Relaxed structures from a DFT study of a vacancy on an inner site of N in free-standing monolayer WSi2N4

They can include metastable forms and reference structures, such as a clean host or a free molecule. Learned potentials proposed many of the starting structures, and made any amorphous part.

A slab (N143Si72W36, charge +2, net moment 1 μB), relaxed in r2SCAN+rVV10:
251
Lattice="17.354 0 0 -8.677 15.029 0 0 0 23" pbc="T T F"
N 1.444 0.836 8.028
N 4.337 0.836 8.037
N 7.23 0.835 8.037
N 10.124 0.835 8.037
N 13.017 0.836 8.038
N 15.909 0.836 8.028
N 0 3.338 8.028
N 2.893 3.34 8.03
N 5.784 3.34 8.036
N 8.677 3.34 8.036
N 11.569 3.34 8.036
N 14.461 3.34 8.031
N -1.446 5.843 8.037
N 1.446 5.843 8.037
N 4.338 5.844 8.036
N 7.231 5.845 8.036
N 10.123 5.845 8.036
N 13.015 5.844 8.036
N -2.893 8.349 8.037
N 0 8.347 8.039
N 2.892 8.349 8.037
N 5.784 8.349 8.036
N 8.677 8.349 8.036
N 11.569 8.349 8.036
N -4.339 10.855 8.037
N -1.447 10.854 8.038
N 1.446 10.854 8.038
N 4.339 10.855 8.037
N 7.231 10.854 8.036
N 10.123 10.854 8.036
N -5.787 13.36 8.037
N -2.895 13.36 8.039
N 0 13.36 8.038
N 2.894 13.36 8.039
N 5.786 13.36 8.038
N 8.677 13.358 8.03
Si 0 1.67 8.51
Si 2.891 1.671 8.502
Si 5.785 1.671 8.514
Si 8.677 1.67 8.515
Si 11.568 1.671 8.515
Si 14.463 1.671 8.502
Si -1.446 4.173 8.502
Si 1.446 4.173 8.502
Si 4.34 4.176 8.513
Si 7.231 4.175 8.514
Si 10.122 4.175 8.514
Si 13.014 4.176 8.513
Si -2.894 6.68 8.515
Si 0 6.678 8.517
Si 2.893 6.68 8.514
Si 5.785 6.68 8.514
Si 8.677 6.68 8.515
Si 11.568 6.68 8.514
Si -4.339 9.184 8.515
Si -1.447 9.184 8.516
Si 1.446 9.184 8.516
Si 4.339 9.184 8.515
Si 7.231 9.184 8.514
Si 10.123 9.184 8.514
Si -5.786 11.688 8.514
Si -2.893 11.689 8.516
Si 0 11.689 8.516
Si 2.893 11.689 8.516
Si 5.785 11.688 8.514
Si 8.677 11.687 8.512
Si -7.233 14.195 8.502
Si -4.34 14.195 8.516
Si -1.447 14.195 8.516
Si 1.446 14.195 8.516
Si 4.339 14.195 8.517
Si 7.232 14.195 8.502
N 2.877 1.681 10.249
N 14.477 1.681 10.25
N -1.449 4.156 10.25
N 1.448 4.156 10.249
N -7.248 14.202 10.249
N 7.248 14.202 10.249
N 0 1.67 10.255
N 5.781 1.671 10.256
N 8.677 1.671 10.257
N 11.572 1.67 10.257
N 4.336 4.173 10.255
N 7.23 4.175 10.256
N 10.124 4.175 10.257
N 13.018 4.173 10.256
N -2.892 6.677 10.257
N 0 6.668 10.259
N 2.891 6.677 10.257
N 5.784 6.679 10.256
N 8.677 6.68 10.257
N 11.569 6.679 10.256
N -4.339 9.184 10.257
N -1.447 9.181 10.257
N 1.446 9.181 10.257
N 4.339 9.184 10.257
N 7.231 9.185 10.256
N 10.123 9.185 10.256
N -5.787 11.692 10.256
N -2.895 11.691 10.257
N 0 11.689 10.258
N 2.895 11.691 10.258
N 5.786 11.692 10.256
N 8.677 11.692 10.255
N -4.349 14.2 10.259
N -1.449 14.196 10.257
N 1.448 14.196 10.258
N 4.348 14.2 10.259
W 0 0.007 11.499
W 2.876 0.009 11.503
W 5.78 0.002 11.503
W 8.677 0.001 11.503
W 11.573 0.002 11.503
W 14.478 0.009 11.504
W -1.44 2.501 11.499
W 1.44 2.501 11.499
W 4.336 2.507 11.503
W 7.23 2.505 11.503
W 10.124 2.505 11.504
W 13.018 2.507 11.504
W 0 4.991 11.504
W 2.893 5.006 11.504
W 5.785 5.01 11.503
W 8.677 5.01 11.503
W 11.569 5.01 11.503
W 14.461 5.006 11.504
W -4.339 7.513 11.503
W -1.446 7.51 11.503
W 1.446 7.51 11.503
W 4.338 7.513 11.503
W 7.231 7.514 11.503
W 10.123 7.514 11.503
W -5.786 10.02 11.503
W -2.894 10.019 11.503
W 0 10.018 11.503
W 2.893 10.019 11.503
W 5.785 10.02 11.503
W 8.677 10.019 11.503
W -4.343 12.527 11.503
W -1.448 12.525 11.503
W 1.447 12.525 11.503
W 4.342 12.527 11.503
W 7.234 12.525 11.503
W 10.12 12.525 11.503
N 2.878 1.678 12.746
N 5.781 1.67 12.75
N 14.475 1.678 12.746
N -1.447 4.158 12.746
N 1.446 4.158 12.746
N -2.891 6.677 12.75
N 0 6.667 12.748
N 2.891 6.677 12.75
N -1.446 9.181 12.749
N 1.446 9.181 12.749
N -5.787 11.692 12.75
N -2.895 11.691 12.749
N 0 11.689 12.749
N 2.895 11.691 12.749
N 5.786 11.692 12.75
N -7.246 14.202 12.746
N -4.35 14.2 12.748
N -1.449 14.195 12.749
N 1.449 14.195 12.749
N 4.349 14.2 12.748
N 7.245 14.202 12.746
N 8.677 1.67 12.75
N 11.572 1.67 12.75
N 4.337 4.174 12.752
N 7.23 4.175 12.751
N 10.124 4.175 12.751
N 13.016 4.174 12.752
N 5.784 6.679 12.751
N 8.677 6.68 12.75
N 11.57 6.679 12.751
N -4.339 9.184 12.75
N 4.339 9.184 12.75
N 7.231 9.185 12.75
N 10.123 9.185 12.75
N 8.677 11.69 12.752
Si 0 1.67 14.45
Si 2.898 1.676 14.485
Si 5.785 1.671 14.491
Si 8.677 1.67 14.492
Si 11.568 1.671 14.492
Si 14.455 1.676 14.485
Si -1.455 4.176 14.485
Si 1.454 4.176 14.485
Si 4.343 4.177 14.493
Si 7.232 4.175 14.492
Si 10.122 4.175 14.492
Si 13.01 4.177 14.493
Si -2.894 6.68 14.491
Si 0 6.678 14.488
Si 2.894 6.68 14.491
Si 5.786 6.68 14.492
Si 8.677 6.679 14.492
Si 11.568 6.68 14.492
Si -4.339 9.184 14.491
Si -1.446 9.184 14.49
Si 1.446 9.184 14.49
Si 4.339 9.184 14.491
Si 7.231 9.183 14.492
Si 10.123 9.183 14.492
Si -5.786 11.688 14.491
Si -2.893 11.689 14.49
Si 0 11.689 14.49
Si 2.892 11.689 14.49
Si 5.785 11.688 14.491
Si 8.677 11.684 14.493
Si -7.234 14.186 14.485
Si -4.34 14.195 14.488
Si -1.447 14.194 14.49
Si 1.446 14.194 14.49
Si 4.339 14.195 14.488
Si 7.233 14.186 14.485
N 1.433 0.843 14.936
N 15.921 0.843 14.936
N 0 3.325 14.936
N 4.332 0.837 14.968
N 7.229 0.835 14.97
N 10.124 0.835 14.97
N 13.021 0.837 14.968
N 2.893 3.34 14.97
N 5.785 3.34 14.972
N 8.677 3.339 14.971
N 11.569 3.34 14.972
N 14.461 3.34 14.971
N -1.445 5.838 14.968
N 1.445 5.839 14.968
N 4.338 5.845 14.972
N 7.231 5.845 14.971
N 10.123 5.845 14.971
N 13.015 5.845 14.972
N -2.892 8.348 14.97
N 0 8.346 14.968
N 2.892 8.348 14.97
N 5.784 8.35 14.971
N 8.677 8.349 14.971
N 11.569 8.35 14.971
N -4.34 10.855 14.97
N -1.447 10.854 14.968
N 1.446 10.854 14.969
N 4.339 10.855 14.97
N 7.23 10.854 14.972
N 10.123 10.854 14.972
N -5.79 13.363 14.968
N -2.896 13.361 14.968
N 0 13.36 14.969
N 2.895 13.361 14.968
N 5.789 13.363 14.968
N 8.677 13.359 14.97

A slab (N143Si72W36, charge +1), relaxed in r2SCAN+rVV10:
251
Lattice="17.354 0 0 -8.677 15.029 0 0 0 23" pbc="T T F"
N 1.444 0.836 8.023
N 4.337 0.836 8.032
N 7.23 0.836 8.03
N 10.124 0.836 8.03
N 13.017 0.836 8.032
N 15.909 0.836 8.023
N 0 3.338 8.023
N 2.893 3.34 8.025
N 5.784 3.34 8.029
N 8.677 3.34 8.029
N 11.569 3.34 8.029
N 14.461 3.34 8.025
N -1.446 5.843 8.032
N 1.446 5.843 8.032
N 4.338 5.844 8.029
N 7.231 5.845 8.029
N 10.123 5.845 8.029
N 13.015 5.844 8.029
N -2.893 8.348 8.03
N 0 8.347 8.033
N 2.892 8.348 8.03
N 5.785 8.349 8.029
N 8.677 8.349 8.029
N 11.569 8.349 8.029
N -4.34 10.855 8.03
N -1.447 10.854 8.031
N 1.446 10.854 8.031
N 4.339 10.855 8.03
N 7.231 10.854 8.029
N 10.123 10.854 8.029
N -5.787 13.36 8.032
N -2.895 13.36 8.032
N 0 13.36 8.031
N 2.894 13.36 8.033
N 5.786 13.36 8.032
N 8.677 13.358 8.025
Si 0 1.67 8.512
Si 2.891 1.671 8.504
Si 5.785 1.671 8.516
Si 8.677 1.671 8.516
Si 11.568 1.671 8.516
Si 14.463 1.671 8.504
Si -1.446 4.173 8.504
Si 1.446 4.173 8.504
Si 4.34 4.176 8.514
Si 7.231 4.176 8.515
Si 10.122 4.176 8.515
Si 13.013 4.176 8.514
Si -2.894 6.68 8.516
Si 0 6.679 8.518
Si 2.894 6.68 8.516
Si 5.786 6.68 8.515
Si 8.677 6.68 8.515
Si 11.568 6.68 8.515
Si -4.339 9.184 8.516
Si -1.447 9.184 8.517
Si 1.446 9.184 8.517
Si 4.339 9.184 8.516
Si 7.231 9.183 8.515
Si 10.123 9.183 8.515
Si -5.785 11.688 8.516
Si -2.893 11.689 8.517
Si 0 11.689 8.517
Si 2.893 11.689 8.517
Si 5.785 11.688 8.516
Si 8.677 11.687 8.514
Si -7.233 14.195 8.504
Si -4.339 14.195 8.518
Si -1.446 14.195 8.517
Si 1.446 14.195 8.517
Si 4.339 14.195 8.518
Si 7.232 14.195 8.504
N 2.877 1.682 10.247
N 14.476 1.682 10.248
N -1.449 4.156 10.247
N 1.449 4.156 10.247
N -7.249 14.201 10.247
N 7.248 14.201 10.247
N 0 1.67 10.253
N 5.782 1.67 10.253
N 8.677 1.67 10.253
N 11.572 1.67 10.253
N 4.336 4.173 10.252
N 7.23 4.175 10.252
N 10.124 4.175 10.253
N 13.018 4.173 10.252
N -2.891 6.677 10.253
N 0 6.668 10.256
N 2.891 6.677 10.253
N 5.784 6.679 10.252
N 8.677 6.679 10.252
N 11.57 6.679 10.252
N -4.339 9.184 10.253
N -1.446 9.182 10.253
N 1.446 9.182 10.253
N 4.339 9.184 10.253
N 7.231 9.185 10.252
N 10.123 9.185 10.252
N -5.787 11.692 10.253
N -2.895 11.691 10.253
N 0 11.689 10.253
N 2.894 11.691 10.253
N 5.786 11.692 10.253
N 8.677 11.692 10.252
N -4.348 14.2 10.256
N -1.449 14.195 10.253
N 1.448 14.195 10.254
N 4.348 14.2 10.256
W 0 0.007 11.499
W 2.877 0.009 11.503
W 5.781 0.002 11.502
W 8.677 0.001 11.503
W 11.572 0.002 11.502
W 14.477 0.009 11.503
W -1.44 2.501 11.5
W 1.44 2.502 11.499
W 4.337 2.507 11.503
W 7.23 2.505 11.503
W 10.123 2.505 11.503
W 13.017 2.507 11.503
W 0 4.992 11.503
W 2.893 5.008 11.503
W 5.785 5.01 11.503
W 8.677 5.01 11.503
W 11.569 5.01 11.503
W 14.461 5.008 11.503
W -4.339 7.514 11.503
W -1.446 7.511 11.502
W 1.446 7.511 11.502
W 4.338 7.514 11.503
W 7.231 7.514 11.503
W 10.123 7.514 11.503
W -5.785 10.019 11.503
W -2.893 10.019 11.502
W 0 10.018 11.502
W 2.893 10.019 11.503
W 5.785 10.019 11.503
W 8.677 10.019 11.502
W -4.342 12.526 11.502
W -1.447 12.525 11.502
W 1.447 12.525 11.502
W 4.341 12.526 11.502
W 7.233 12.525 11.503
W 10.121 12.525 11.503
N 2.88 1.678 12.747
N 14.474 1.678 12.747
N -1.447 4.16 12.747
N 1.447 4.16 12.747
N -7.245 14.201 12.747
N -4.349 14.2 12.75
N 7.244 14.201 12.747
N 5.782 1.67 12.752
N 8.677 1.67 12.753
N 11.572 1.67 12.752
N 4.338 4.174 12.754
N 7.23 4.174 12.753
N 10.124 4.174 12.753
N 13.016 4.174 12.754
N -2.891 6.677 12.752
N 0 6.668 12.75
N 2.891 6.677 12.752
N 5.784 6.679 12.753
N 8.677 6.68 12.753
N 11.57 6.679 12.753
N -4.339 9.184 12.753
N -1.446 9.182 12.752
N 1.446 9.182 12.752
N 4.339 9.184 12.753
N 7.231 9.185 12.753
N 10.123 9.185 12.753
N -5.786 11.691 12.752
N -2.895 11.691 12.752
N 0 11.689 12.751
N 2.894 11.691 12.752
N 5.786 11.691 12.752
N 8.677 11.69 12.754
N -1.449 14.195 12.752
N 1.448 14.195 12.752
N 4.348 14.2 12.75
Si 0 1.67 14.421
Si 2.897 1.676 14.482
Si 5.785 1.671 14.489
Si 8.677 1.67 14.489
Si 11.568 1.671 14.489
Si 14.456 1.676 14.483
Si -1.454 4.176 14.483
Si 1.454 4.176 14.482
Si 4.343 4.178 14.49
Si 7.232 4.176 14.49
Si 10.122 4.176 14.49
Si 13.01 4.178 14.49
Si -2.894 6.68 14.489
Si 0 6.678 14.485
Si 2.894 6.68 14.489
Si 5.786 6.68 14.49
Si 8.677 6.679 14.49
Si 11.568 6.68 14.49
Si -4.339 9.184 14.489
Si -1.446 9.184 14.488
Si 1.446 9.184 14.488
Si 4.339 9.184 14.489
Si 7.231 9.183 14.489
Si 10.123 9.183 14.489
Si -5.786 11.688 14.489
Si -2.893 11.689 14.488
Si 0 11.689 14.487
Si 2.893 11.689 14.488
Si 5.785 11.688 14.489
Si 8.677 11.683 14.49
Si -7.234 14.187 14.483
Si -4.34 14.195 14.485
Si -1.447 14.194 14.488
Si 1.446 14.194 14.488
Si 4.339 14.195 14.486
Si 7.234 14.187 14.483
N 1.431 0.844 14.934
N 15.922 0.844 14.935
N 0 3.323 14.934
N 4.332 0.837 14.973
N 7.229 0.835 14.976
N 10.125 0.835 14.976
N 13.021 0.837 14.973
N 2.893 3.34 14.975
N 5.785 3.34 14.977
N 8.677 3.34 14.977
N 11.569 3.34 14.977
N 14.461 3.34 14.975
N -1.445 5.838 14.973
N 1.445 5.838 14.973
N 4.338 5.845 14.977
N 7.231 5.845 14.977
N 10.123 5.845 14.977
N 13.015 5.845 14.977
N -2.892 8.348 14.975
N 0 8.345 14.973
N 2.892 8.348 14.976
N 5.784 8.35 14.977
N 8.677 8.349 14.977
N 11.569 8.35 14.977
N -4.34 10.856 14.975
N -1.447 10.854 14.974
N 1.446 10.854 14.974
N 4.339 10.856 14.976
N 7.231 10.854 14.977
N 10.123 10.854 14.977
N -5.79 13.363 14.973
N -2.896 13.361 14.973
N 0 13.36 14.974
N 2.896 13.361 14.974
N 5.789 13.363 14.973
N 8.677 13.359 14.975

A slab (N143Si72W36, net moment 1 μB), relaxed in r2SCAN+rVV10:
251
Lattice="17.354 0 0 -8.677 15.029 0 0 0 23" pbc="T T F"
N 1.449 0.833 7.694
N 4.34 0.835 7.719
N 7.231 0.836 7.724
N 10.123 0.836 7.725
N 13.014 0.835 7.72
N 15.904 0.833 7.694
N 0 3.344 7.694
N 2.894 3.341 7.713
N 5.785 3.341 7.724
N 8.677 3.341 7.725
N 11.569 3.341 7.725
N 14.46 3.341 7.714
N -1.447 5.846 7.719
N 1.447 5.846 7.719
N 4.339 5.844 7.724
N 7.231 5.845 7.725
N 10.123 5.845 7.725
N 13.015 5.844 7.724
N -2.893 8.349 7.724
N 0 8.349 7.724
N 2.893 8.349 7.724
N 5.785 8.349 7.725
N 8.677 8.349 7.725
N 11.569 8.349 7.725
N -4.339 10.854 7.724
N -1.447 10.854 7.723
N 1.446 10.854 7.723
N 4.339 10.854 7.724
N 7.231 10.854 7.724
N 10.123 10.854 7.724
N -5.784 13.358 7.719
N -2.893 13.36 7.724
N 0 13.36 7.724
N 2.893 13.36 7.724
N 5.784 13.358 7.719
N 8.677 13.358 7.713
Si 0 1.67 8.179
Si 2.89 1.669 8.199
Si 5.784 1.671 8.217
Si 8.677 1.671 8.218
Si 11.57 1.671 8.217
Si 14.463 1.669 8.2
Si -1.445 4.174 8.2
Si 1.445 4.174 8.199
Si 4.338 4.175 8.217
Si 7.231 4.175 8.218
Si 10.123 4.175 8.218
Si 13.016 4.175 8.217
Si -2.893 6.679 8.217
Si 0 6.679 8.215
Si 2.893 6.679 8.217
Si 5.785 6.679 8.218
Si 8.677 6.68 8.218
Si 11.569 6.679 8.218
Si -4.339 9.184 8.217
Si -1.446 9.184 8.216
Si 1.446 9.184 8.216
Si 4.339 9.184 8.217
Si 7.231 9.184 8.218
Si 10.123 9.184 8.218
Si -5.785 11.689 8.216
Si -2.893 11.689 8.216
Si 0 11.689 8.216
Si 2.893 11.689 8.216
Si 5.785 11.689 8.217
Si 8.677 11.69 8.216
Si -7.231 14.196 8.199
Si -4.339 14.195 8.215
Si -1.447 14.195 8.216
Si 1.446 14.195 8.217
Si 4.339 14.195 8.216
Si 7.231 14.196 8.2
N 0 1.67 9.905
N 2.879 1.677 9.936
N 14.475 1.677 9.937
N -1.445 4.16 9.936
N 1.445 4.16 9.936
N 0 6.672 9.949
N -1.446 9.183 9.95
N -2.894 11.69 9.95
N 0 11.689 9.95
N -7.243 14.203 9.936
N -4.345 14.198 9.949
N 4.345 14.198 9.95
N 7.243 14.203 9.936
N 5.779 1.671 9.951
N 8.677 1.671 9.951
N 11.574 1.671 9.951
N 4.334 4.172 9.951
N 7.229 4.175 9.952
N 10.125 4.175 9.953
N 13.02 4.172 9.952
N -2.891 6.675 9.951
N 2.891 6.675 9.951
N 5.784 6.678 9.952
N 8.677 6.679 9.953
N 11.57 6.678 9.952
N -4.339 9.184 9.951
N 1.446 9.183 9.95
N 4.339 9.184 9.951
N 7.231 9.186 9.952
N 10.122 9.186 9.952
N -5.788 11.693 9.95
N 2.894 11.69 9.95
N 5.788 11.693 9.951
N 8.677 11.695 9.951
N -1.448 14.195 9.95
N 1.448 14.196 9.95
W 0 0.029 11.17
W 2.876 0.009 11.196
W 5.78 0.002 11.199
W 8.677 0.001 11.2
W 11.574 0.002 11.199
W 14.477 0.01 11.197
W -1.422 2.491 11.171
W 1.421 2.491 11.17
W 4.328 2.505 11.202
W 7.228 2.504 11.201
W 10.126 2.504 11.202
W 13.026 2.505 11.202
W -2.887 5.001 11.202
W 0 4.991 11.196
W 2.887 5.001 11.202
W 5.781 5.008 11.203
W 8.677 5.009 11.203
W 11.573 5.008 11.203
W -4.337 7.513 11.201
W -1.446 7.51 11.199
W 1.446 7.509 11.199
W 4.337 7.513 11.201
W 7.23 7.515 11.203
W 10.123 7.515 11.203
W -5.786 10.022 11.201
W -2.893 10.019 11.2
W 0 10.018 11.2
W 2.893 10.019 11.2
W 5.785 10.022 11.201
W 8.677 10.024 11.203
W -7.236 12.534 11.201
W -4.343 12.527 11.199
W -1.448 12.525 11.2
W 1.447 12.525 11.2
W 4.343 12.528 11.199
W 7.236 12.534 11.202
N 2.845 1.669 12.447
N 5.779 1.67 12.449
N 11.574 1.67 12.449
N 14.508 1.669 12.448
N -1.422 4.135 12.447
N 1.421 4.135 12.447
N -2.89 6.675 12.448
N 0 6.669 12.444
N 2.89 6.675 12.449
N -1.446 9.182 12.449
N 1.446 9.182 12.449
N -5.787 11.694 12.448
N -2.895 11.691 12.449
N 0 11.689 12.449
N 2.895 11.691 12.449
N 5.787 11.694 12.449
N -7.253 14.236 12.447
N -4.348 14.2 12.444
N -1.449 14.195 12.449
N 1.449 14.195 12.449
N 4.348 14.2 12.445
N 7.253 14.236 12.447
N 8.677 1.67 12.451
N 4.331 4.171 12.454
N 7.229 4.173 12.453
N 10.125 4.174 12.453
N 13.022 4.171 12.454
N 5.782 6.679 12.453
N 8.677 6.68 12.453
N 11.571 6.679 12.452
N -4.339 9.185 12.45
N 4.338 9.185 12.451
N 7.231 9.187 12.452
N 10.123 9.187 12.452
N 8.677 11.697 12.453
Si 2.862 1.671 14.182
Si 5.777 1.67 14.183
Si 8.677 1.67 14.186
Si 11.577 1.67 14.183
Si 14.491 1.671 14.183
Si -1.432 4.148 14.182
Si 1.432 4.149 14.182
Si 4.332 4.171 14.189
Si 7.229 4.174 14.187
Si 10.125 4.174 14.188
Si 13.021 4.171 14.189
Si -2.889 6.673 14.182
Si 0 6.669 14.179
Si 2.889 6.673 14.183
Si 5.783 6.678 14.187
Si 8.677 6.679 14.188
Si 11.571 6.678 14.187
Si -4.339 9.185 14.185
Si -1.446 9.181 14.183
Si 1.446 9.181 14.183
Si 4.338 9.185 14.185
Si 7.231 9.186 14.187
Si 10.123 9.186 14.187
Si -5.789 11.696 14.182
Si -2.895 11.691 14.183
Si 0 11.689 14.183
Si 2.895 11.691 14.183
Si 5.788 11.696 14.183
Si 8.677 11.696 14.188
Si -7.246 14.22 14.182
Si -4.348 14.2 14.179
Si -1.449 14.196 14.183
Si 1.449 14.196 14.184
Si 4.348 14.2 14.18
Si 7.246 14.22 14.182
N 1.445 0.836 14.739
N 4.325 0.841 14.663
N 7.227 0.837 14.676
N 10.127 0.837 14.676
N 13.028 0.841 14.664
N 15.907 0.836 14.74
N 0 3.339 14.738
N 2.885 3.336 14.68
N 5.781 3.339 14.679
N 8.677 3.34 14.679
N 11.573 3.339 14.679
N 14.468 3.335 14.682
N -1.446 5.83 14.663
N 1.445 5.831 14.662
N 4.336 5.842 14.679
N 7.23 5.844 14.68
N 10.124 5.844 14.68
N 13.017 5.842 14.678
N -2.892 8.346 14.675
N 0 8.342 14.672
N 2.892 8.346 14.675
N 5.784 8.35 14.678
N 11.569 8.35 14.678
N 8.677 8.35 14.679
N -4.342 10.857 14.675
N -1.448 10.854 14.674
N 1.447 10.854 14.674
N 4.341 10.857 14.675
N 7.232 10.857 14.678
N 10.122 10.857 14.678
N -5.796 13.367 14.663
N -2.899 13.363 14.672
N 0 13.361 14.674
N 2.898 13.363 14.673
N 5.796 13.367 14.664
N 8.677 13.368 14.681
Si -0.001 1.67 15.306

A slab (N143Si72W36, net moment 1 μB), relaxed in r2SCAN+rVV10:
251
Lattice="17.354 0 0 -8.677 15.029 0 0 0 23" pbc="T T F"
N 1.445 0.84 8.028
N 4.342 0.835 8.014
N 7.235 0.834 8.017
N 10.126 0.835 8.02
N 13.019 0.837 8.027
N 15.913 0.84 8.032
N 0.002 3.339 8.027
N 2.895 3.343 8.015
N 5.788 3.34 8.015
N 8.679 3.34 8.019
N 11.571 3.34 8.021
N 14.464 3.341 8.023
N -1.445 5.843 8.023
N 1.448 5.848 8.014
N 4.341 5.848 8.015
N 7.233 5.846 8.018
N 10.124 5.845 8.02
N 13.016 5.845 8.021
N -2.893 8.35 8.021
N 0 8.35 8.022
N 2.894 8.354 8.018
N 5.786 8.353 8.019
N 8.678 8.352 8.021
N 11.569 8.351 8.021
N -4.34 10.856 8.023
N -1.446 10.855 8.022
N 1.448 10.856 8.022
N 4.341 10.858 8.022
N 7.232 10.858 8.023
N 10.123 10.857 8.023
N -5.787 13.363 8.027
N -2.893 13.36 8.022
N 0.002 13.359 8.021
N 2.896 13.361 8.024
N 5.789 13.364 8.03
N 8.678 13.363 8.026
Si 0.004 1.675 8.54
Si 2.896 1.673 8.507
Si 5.788 1.67 8.508
Si 8.679 1.67 8.512
Si 11.571 1.671 8.515
Si 14.466 1.673 8.514
Si -1.442 4.174 8.521
Si 1.448 4.178 8.51
Si 4.342 4.177 8.507
Si 7.233 4.175 8.511
Si 10.124 4.175 8.513
Si 13.017 4.175 8.514
Si -2.891 6.679 8.514
Si 0.002 6.679 8.514
Si 2.894 6.682 8.508
Si 5.786 6.682 8.511
Si 8.678 6.681 8.513
Si 11.57 6.68 8.514
Si -4.339 9.185 8.514
Si -1.446 9.184 8.515
Si 1.447 9.185 8.513
Si 4.34 9.187 8.513
Si 7.232 9.187 8.514
Si 10.123 9.186 8.514
Si -5.786 11.692 8.516
Si -2.893 11.69 8.515
Si 0.001 11.69 8.515
Si 2.894 11.691 8.515
Si 5.787 11.692 8.518
Si 8.678 11.693 8.517
Si -7.232 14.201 8.522
Si -4.338 14.197 8.515
Si -1.445 14.194 8.513
Si 1.448 14.194 8.515
Si 4.341 14.196 8.52
Si 7.235 14.2 8.518
N 2.906 1.663 10.238
N 5.793 1.667 10.242
N 8.679 1.669 10.246
N 11.568 1.668 10.25
N 1.444 4.187 10.24
N 4.345 4.178 10.24
N 7.235 4.175 10.245
N 10.124 4.174 10.247
N 13.016 4.173 10.248
N -2.892 6.678 10.248
N 0 6.673 10.249
N 2.894 6.686 10.242
N 5.787 6.683 10.245
N 8.678 6.681 10.247
N 11.57 6.68 10.248
N -4.339 9.185 10.249
N -1.447 9.183 10.249
N 1.446 9.185 10.247
N 4.339 9.188 10.247
N 7.231 9.188 10.248
N 10.123 9.187 10.249
N -2.894 11.69 10.249
N 0 11.689 10.249
N 2.893 11.69 10.25
N -4.343 14.196 10.25
N -1.446 14.193 10.247
N 1.447 14.193 10.249
N 0.005 1.676 10.277
N 14.466 1.676 10.252
N -1.442 4.164 10.252
N -5.787 11.693 10.25
N 5.785 11.693 10.252
N 8.676 11.695 10.252
N -7.247 14.207 10.256
N 4.342 14.196 10.254
N 7.247 14.203 10.257
W 2.886 0.008 11.5
W 5.785 0 11.497
W 8.677 -0.001 11.499
W 11.568 -0.001 11.502
W 14.465 0.004 11.508
W 17.335 0.022 11.531
W 1.479 2.509 11.493
W 4.351 2.506 11.489
W 7.234 2.505 11.496
W 10.122 2.504 11.499
W 13.01 2.504 11.502
W 15.895 2.475 11.523
W 0.002 4.996 11.498
W 2.899 5.016 11.488
W 5.788 5.012 11.494
W 8.678 5.011 11.497
W 11.569 5.01 11.498
W 14.461 5.006 11.496
W -4.338 7.514 11.499
W -1.446 7.511 11.498
W 1.446 7.513 11.496
W 4.34 7.517 11.496
W 7.232 7.516 11.497
W 10.123 7.516 11.498
W -5.785 10.021 11.5
W -2.893 10.019 11.499
W -0.001 10.018 11.498
W 2.892 10.019 11.499
W 5.785 10.021 11.5
W 8.677 10.021 11.5
W -7.235 12.529 11.501
W -4.34 12.526 11.499
W -1.447 12.524 11.499
W 1.446 12.523 11.5
W 4.338 12.525 11.502
W 7.23 12.526 11.505
N 2.918 1.677 12.736
N 5.789 1.669 12.746
N 8.677 1.669 12.749
N -1.46 4.167 12.738
N 1.467 4.181 12.731
N 4.344 4.178 12.741
N 7.232 4.175 12.746
N 10.123 4.175 12.749
N 13.013 4.176 12.749
N -2.892 6.677 12.748
N 0 6.672 12.746
N 2.894 6.681 12.745
N 5.786 6.681 12.746
N 8.677 6.68 12.748
N 11.569 6.68 12.749
N -4.339 9.184 12.75
N -1.447 9.182 12.748
N 1.445 9.182 12.748
N 4.338 9.184 12.749
N 7.231 9.185 12.75
N 10.123 9.185 12.75
N -5.786 11.692 12.75
N -2.894 11.689 12.749
N -0.001 11.688 12.749
N -7.242 14.192 12.745
N -4.343 14.197 12.748
N -1.447 14.193 12.749
N 11.565 1.668 12.752
N 14.44 1.668 12.756
N 2.891 11.688 12.751
N 5.783 11.689 12.752
N 8.677 11.689 12.752
N 1.445 14.193 12.751
N 4.339 14.194 12.755
N 7.226 14.186 12.757
Si -0.013 1.664 14.21
Si 2.882 1.672 14.465
Si 5.778 1.669 14.482
Si 8.674 1.668 14.483
Si 11.568 1.668 14.488
Si 14.463 1.665 14.49
Si -1.452 4.164 14.469
Si 1.446 4.163 14.459
Si 4.337 4.173 14.475
Si 7.229 4.173 14.48
Si 10.121 4.173 14.483
Si 13.013 4.172 14.484
Si -2.892 6.674 14.483
Si -0.001 6.67 14.479
Si 2.889 6.673 14.48
Si 5.783 6.678 14.48
Si 8.676 6.678 14.482
Si 11.568 6.678 14.483
Si -4.34 9.183 14.484
Si -1.447 9.18 14.483
Si 1.444 9.179 14.482
Si 4.336 9.181 14.483
Si 7.229 9.183 14.484
Si 10.122 9.183 14.484
Si -5.788 11.691 14.485
Si -2.895 11.689 14.483
Si -0.003 11.687 14.484
Si 2.889 11.687 14.485
Si 5.783 11.689 14.488
Si 8.675 11.688 14.487
Si -7.24 14.196 14.478
Si -4.345 14.197 14.482
Si -1.45 14.193 14.483
Si 1.443 14.192 14.485
Si 4.336 14.193 14.49
Si 7.228 14.197 14.493
N 15.93 0.846 14.921
N 1.409 0.85 14.884
N -0.004 3.301 14.874
N 4.328 0.836 14.975
N 7.226 0.834 14.976
N 10.12 0.833 14.978
N 13.014 0.832 14.986
N 2.891 3.337 14.965
N 5.782 3.339 14.972
N 8.675 3.338 14.975
N 11.567 3.338 14.977
N 14.457 3.336 14.975
N -1.446 5.833 14.972
N 1.443 5.832 14.97
N 4.337 5.842 14.972
N 7.229 5.843 14.974
N 10.122 5.843 14.976
N 13.014 5.843 14.976
N -2.893 8.345 14.975
N -0.002 8.342 14.974
N 2.89 8.344 14.975
N 5.783 8.347 14.976
N 8.676 8.348 14.976
N 11.568 8.348 14.977
N -4.342 10.854 14.976
N -1.449 10.851 14.976
N 1.443 10.85 14.976
N 4.336 10.852 14.977
N 7.229 10.852 14.979
N 10.121 10.853 14.978
N -5.793 13.364 14.976
N -2.898 13.359 14.975
N -0.004 13.357 14.977
N 2.889 13.357 14.979
N 5.783 13.359 14.986
N 8.673 13.356 14.978
